Relaxed crystal structures

La5Sn3 (I4/mcm), relaxed in PBE:
{"group": "I4/mcm", "cell": {"a": 8.582, "c": 14.392}, "sites": [["La", "4c", 0, 0, 0], ["La", "16l", 0.1696, 0.6696, 0.1511], ["Sn", "4a", 0, 0, 0.25], ["Sn", "8h", 0.3707, 0.8707, 0]]}

La5Pt2Sn (I4/mcm), no spin, relaxed in PBE:
{"group": "I4/mcm", "cell": {"a": 8.276, "c": 13.994}, "sites": [["La", "4c", 0, 0, 0], ["La", "16l", 0.1605, 0.6605, 0.138], ["Sn", "4a", 0, 0, 0.25], ["Pt", "8h", 0.364, 0.864, 0]]}

La5Os2Bi (I4/mcm), no spin, relaxed in PBE:
{"group": "I4/mcm", "cell": {"a": 8.15, "c": 14.329}, "sites": [["La", "4c", 0, 0, 0], ["La", "16l", 0.1587, 0.6587, 0.1282], ["Bi", "4a", 0, 0, 0.25], ["Os", "8h", 0.359, 0.859, 0]]}

BaLa4Ir2Sn (I4/mcm), relaxed in PBE:
{"group": "I4/mcm", "cell": {"a": 8.205, "c": 14.357}, "sites": [["Ba", "4c", 0, 0, 0], ["La", "16l", 0.1619, 0.6619, 0.1316], ["Sn", "4a", 0, 0, 0.25], ["Ir", "8h", 0.3687, 0.8687, 0]]}

La5Pt2Pb (I4/mcm), relaxed in PBE:
{"group": "I4/mcm", "cell": {"a": 8.297, "c": 14.136}, "sites": [["La", "4c", 0, 0, 0], ["La", "16l", 0.159, 0.659, 0.1364], ["Pb", "4a", 0, 0, 0.25], ["Pt", "8h", 0.3624, 0.8624, 0]]}

La5Pt3 (I4/mcm), relaxed in PBE:
{"group": "I4/mcm", "cell": {"a": 7.938, "c": 14.205}, "sites": [["La", "4c", 0, 0, 0], ["La", "16l", 0.1669, 0.6669, 0.1428], ["Pt", "4a", 0, 0, 0.25], ["Pt", "8h", 0.3679, 0.8679, 0]]}

La5Pt2Ge (I4/mcm), no spin, relaxed in PBE:
{"group": "I4/mcm", "cell": {"a": 8.183, "c": 13.577}, "sites": [["La", "4c", 0, 0, 0], ["La", "16l", 0.1637, 0.6637, 0.1427], ["Ge", "4a", 0, 0, 0.25], ["Pt", "8h", 0.3668, 0.8668, 0]]}
